Relaxed crystal structures

Hf2TcFe (Fm-3m), relaxed in r2SCAN:
{"group": "Fm-3m", "cell": {"a": 6.381}, "sites": [["Hf", "8c", 0.25, 0.25, 0.25], ["Tc", "4a", 0, 0, 0], ["Fe", "4b", 0.5, 0.5, 0.5]]}

Fe2HfSi (Fm-3m), relaxed in r2SCAN:
{"group": "Fm-3m", "cell": {"a": 5.854}, "sites": [["Fe", "8c", 0.25, 0.25, 0.25], ["Hf", "4a", 0, 0, 0], ["Si", "4b", 0.5, 0.5, 0.5]]}

HfFe2Be (I4/mmm), relaxed in r2SCAN:
{"group": "I4/mmm", "cell": {"a": 4.277, "c": 5.691}, "sites": [["Hf", "2a", 0, 0, 0], ["Fe", "4d", 0, 0.5, 0.25], ["Be", "2b", 0, 0, 0.5]]}

TiFe2Be (Fm-3m), relaxed in r2SCAN:
{"group": "Fm-3m", "cell": {"a": 5.624}, "sites": [["Fe", "8c", 0.25, 0.25, 0.25], ["Ti", "4a", 0, 0, 0], ["Be", "4b", 0.5, 0.5, 0.5]]}

Fe2HfGe (Fm-3m), relaxed in r2SCAN:
{"group": "Fm-3m", "cell": {"a": 5.938}, "sites": [["Fe", "8c", 0.25, 0.25, 0.25], ["Hf", "4a", 0, 0, 0], ["Ge", "4b", 0.5, 0.5, 0.5]]}

Fe2HfAl (Fm-3m), relaxed in r2SCAN:
{"group": "Fm-3m", "cell": {"a": 6.126}, "sites": [["Fe", "8c", 0.25, 0.25, 0.25], ["Hf", "4a", 0, 0, 0], ["Al", "4b", 0.5, 0.5, 0.5]]}

Fe2HfAl (Fm-3m), no spin, relaxed in r2SCAN:
{"group": "Fm-3m", "cell": {"a": 5.971}, "sites": [["Fe", "8c", 0.25, 0.25, 0.25], ["Hf", "4a", 0, 0, 0], ["Al", "4b", 0.5, 0.5, 0.5]]}

HfFe2P (I4/mmm), relaxed in r2SCAN:
{"group": "I4/mmm", "cell": {"a": 4.205, "c": 5.68}, "sites": [["Hf", "2a", 0, 0, 0], ["Fe", "4d", 0, 0.5, 0.25], ["P", "2b", 0, 0, 0.5]]}

Hf2FeBe (Fm-3m), relaxed in r2SCAN:
{"group": "Fm-3m", "cell": {"a": 6.312}, "sites": [["Hf", "8c", 0.25, 0.25, 0.25], ["Be", "4a", 0, 0, 0], ["Fe", "4b", 0.5, 0.5, 0.5]]}
